Relaxed structures: I4/mmm In(101) on I4/mcm Ta2B(101)

7 cells of In(101) on 3 of Ta2B(101), with [1-3-1] along [010]; the film is strained by +0.6% and −2.7% in the plane and +2.0% along its normal. The learned potential PET-MAD placed the film on the substrate, for up to three pairs of terminations. DFT then relaxed up to 6 Å on each side of the interface, with the rest of the substrate held and the rest of the film rigid, and the same atoms of each slab alone.

The interface (B21In35Ta42), relaxed in r2SCAN+rVV10:
98
Lattice="-3.5038 4.5821 0 -7.2364 -9.1642 0 0 0 38.4" pbc="T T F"
Ta -9.855 -5.17 6.883
Ta -5.107 -5.17 6.883
Ta -3.863 -0.588 6.883
B -8.789 -3.029 7.333
B -4.041 -3.029 7.333
B -2.796 1.553 7.333
Ta -7.534 -7.032 7.375
Ta -6.289 -2.45 7.375
Ta -5.045 2.133 7.375
Ta -7.47 -4.568 8.632
Ta -6.225 0.014 8.632
Ta -1.477 0.014 8.632
B -9.778 -3.817 8.829
B -5.03 -3.817 8.829
B -3.785 0.765 8.829
Ta -5.191 -6.295 9.298
Ta -3.947 -1.712 9.298
Ta -2.702 2.87 9.298
Ta -7.599 -7.063 10.483
Ta -6.355 -2.481 10.483
Ta -5.111 2.101 10.483
B -6.49 -4.946 10.928
B -5.246 -0.363 10.928
B -0.498 -0.363 10.928
Ta -8.802 -4.277 11.105
Ta -4.054 -4.277 11.105
Ta -2.81 0.305 11.105
Ta -5.256 -6.438 12.359
Ta -4.011 -1.856 12.359
Ta -2.767 2.726 12.359
B -7.63 -5.834 12.668
B -6.386 -1.252 12.668
B -1.637 -1.252 12.668
Ta -7.669 -8.284 12.977
Ta -6.425 -3.702 12.977
Ta -5.181 0.881 12.977
Ta -8.831 -4.305 14.21
Ta -4.076 -4.308 14.236
Ta -2.845 0.27 14.227
B -8.828 -6.733 14.438
B -7.59 -2.158 14.481
B -2.846 -2.155 14.483
Ta -6.473 -6.18 14.848
Ta -3.993 2.973 14.842
Ta -5.224 -1.603 14.867
Ta -7.81 -8.316 16.013
Ta -6.54 -3.731 16.053
Ta -5.314 0.849 16.058
B -8.986 -3.229 16.471
B -3.005 1.354 16.511
Ta -8.906 -5.644 16.622
B -4.239 -3.239 16.558
Ta -7.639 -1.069 16.712
Ta -2.901 -1.049 16.72
Ta -6.533 -6.274 17.943
B -10.041 -4.019 17.888
B -5.256 -4.005 17.976
Ta -5.29 -1.641 18.022
B -4.007 0.615 17.97
Ta -4.033 2.96 17.961
Ta -7.761 -3.689 18.498
Ta -2.909 -3.483 18.549
Ta -1.671 1.307 18.5
In -7.811 -1.252 19.843
In -2.729 -0.964 19.928
In -10.157 -3.959 20.344
In -5.347 -3.239 20.532
In -7.724 -5.701 20.654
In -3.465 1.985 20.71
In -5.422 -0.125 21.028
In -8.286 -2.17 23.019
In -2.644 -1.482 23.178
In -7.289 -8.742 23.379
In -5.227 -3.459 23.506
In -7.711 -5.465 23.586
In -3.082 1.737 23.634
In -5.792 -0.242 23.825
In -6.693 -6.972 26.279
In -9.729 -5.663 26.279
In -4.125 -5.008 26.279
In -7.161 -3.699 26.279
In -4.593 -1.735 26.279
In -2.025 0.229 26.279
In -5.061 1.538 26.279
In -8.556 -7.177 28.954
In -5.988 -5.213 28.954
In -9.024 -3.904 28.954
In -3.42 -3.249 28.954
In -6.456 -1.94 28.954
In -3.888 0.024 28.954
In -4.356 3.296 28.954
In -7.375 -8.69 31.682
In -7.843 -5.417 31.682
In -5.274 -3.453 31.682
In -8.31 -2.144 31.682
In -2.706 -1.489 31.682
In -5.742 -0.18 31.682
In -3.174 1.784 31.682

The strained slab of I4/mmm In(101) alone (In35), relaxed in r2SCAN+rVV10:
35
Lattice="-3.5038 4.5821 0 -7.2364 -9.1642 0 0 0 24" pbc="T T F"
In -8.463 -7.272 6.419
In -5.894 -5.31 6.417
In -8.929 -4.001 6.418
In -3.328 -3.342 6.416
In -6.362 -2.035 6.417
In -3.796 -0.068 6.419
In -4.263 3.204 6.419
In -7.279 -8.822 9.232
In -7.746 -5.549 9.232
In -5.179 -3.584 9.23
In -8.215 -2.276 9.23
In -2.612 -1.621 9.23
In -5.648 -0.312 9.232
In -3.079 1.652 9.232
In -6.603 -6.989 11.999
In -9.639 -5.679 11.999
In -4.035 -5.025 11.999
In -7.071 -3.716 11.999
In -4.502 -1.752 11.999
In -1.934 0.212 11.999
In -4.97 1.521 11.999
In -8.466 -7.194 14.675
In -5.898 -5.23 14.675
In -8.934 -3.921 14.675
In -3.33 -3.266 14.675
In -6.366 -1.957 14.675
In -3.798 0.007 14.675
In -4.266 3.28 14.675
In -7.284 -8.706 17.403
In -7.752 -5.433 17.403
In -5.184 -3.47 17.403
In -8.22 -2.16 17.403
In -2.616 -1.506 17.403
In -5.652 -0.197 17.403
In -3.084 1.767 17.403
